Relaxed structures: VAs

In VAs, every V atom was replaced by Cr or Fe. Each began in the structure of VAs, and the atoms and the lattice relaxed within its symmetry.

VAs (I41md), relaxed in PBEsol (GPAW):
{"group": "I4_1md", "cell": {"a": 3.281, "c": 10.936}, "sites": [["As", "4a", 0, 0, 0.5822], ["V", "4a", 0, 0, 0.001]]}

VAs (I41md), relaxed in rev-vdW-DF2 (VASP):
{"group": "I4_1md", "cell": {"a": 3.302, "c": 11.033}, "sites": [["As", "4a", 0, 0, 0.5823], ["V", "4a", 0, 0, 0.0009]]}

VAs (I41md), relaxed in MS1 (VASP):
{"group": "I4_1md", "cell": {"a": 3.291, "c": 10.885}, "sites": [["As", "4a", 0, 0, 0.5816], ["V", "4a", 0, 0, 0.0016]]}

CrAs (I41md), spin-polarized, relaxed in r2SCAN (VASP):
{"group": "I4_1md", "cell": {"a": 3.373, "c": 11.911}, "sites": [["As", "4a", 0, 0, 0.5839], ["Cr", "4a", 0, 0, 0.9993]]}

CrAs (I41md), spin-polarized, relaxed in PBEsol (GPAW):
{"group": "I4_1md", "cell": {"a": 3.165, "c": 11.053}, "sites": [["As", "4a", 0, 0, 0.5839], ["Cr", "4a", 0, 0, 0.9993]]}

CrAs (I41md), spin-polarized, relaxed in MS1 (VASP):
{"group": "I4_1md", "cell": {"a": 3.373, "c": 11.679}, "sites": [["As", "4a", 0, 0, 0.5833], ["Cr", "4a", 0, 0, 0.9999]]}

FeAs (I41md), spin-polarized, relaxed in r2SCAN (VASP):
{"group": "I4_1md", "cell": {"a": 3.249, "c": 11.219}, "sites": [["As", "4a", 0, 0, 0.583], ["Fe", "4a", 0, 0, 0.0002]]}

FeAs (I41md), spin-polarized, relaxed in PBEsol (GPAW):
{"group": "I4_1md", "cell": {"a": 3.079, "c": 11.458}, "sites": [["As", "4a", 0, 0, 0.5858], ["Fe", "4a", 0, 0, 0.9974]]}

FeAs (I41md), spin-polarized, relaxed in rev-vdW-DF2 (VASP):
{"group": "I4_1md", "cell": {"a": 3.102, "c": 11.542}, "sites": [["As", "4a", 0, 0, 0.5857], ["Fe", "4a", 0, 0, 0.9975]]}

FeAs (I41md), spin-polarized, relaxed in r2SCAN+rVV10 (VASP):
{"group": "I4_1md", "cell": {"a": 3.231, "c": 11.203}, "sites": [["As", "4a", 0, 0, 0.5832], ["Fe", "4a", 0, 0, 0]]}

FeAs (I41md), spin-polarized, relaxed in MS1 (VASP):
{"group": "I4_1md", "cell": {"a": 3.102, "c": 11.498}, "sites": [["As", "4a", 0, 0, 0.585], ["Fe", "4a", 0, 0, 0.9982]]}

CrAs (I41md), held on the lattice of VAs, spin-polarized, relaxed in r2SCAN (VASP):
{"group": "I4_1md", "cell": {"a": 3.292, "c": 11.049}, "sites": [["As", "4a", 0, 0, 0.5822], ["Cr", "4a", 0, 0, 0.001]]}

CrAs (I41md), held on the lattice of VAs, spin-polarized, relaxed in PBEsol (GPAW):
{"group": "I4_1md", "cell": {"a": 3.281, "c": 10.933}, "sites": [["As", "4a", 0, 0, 0.5833], ["Cr", "4a", 0, 0, 0.9999]]}

CrAs (I41md), held on the lattice of VAs, spin-polarized, relaxed in MS1 (VASP) (doubtful):
{"group": "I4_1md", "cell": {"a": 3.292, "c": 10.877}, "sites": [["As", "4a", 0, 0, 0.5833], ["Cr", "4a", 0, 0, 0.9999]]}
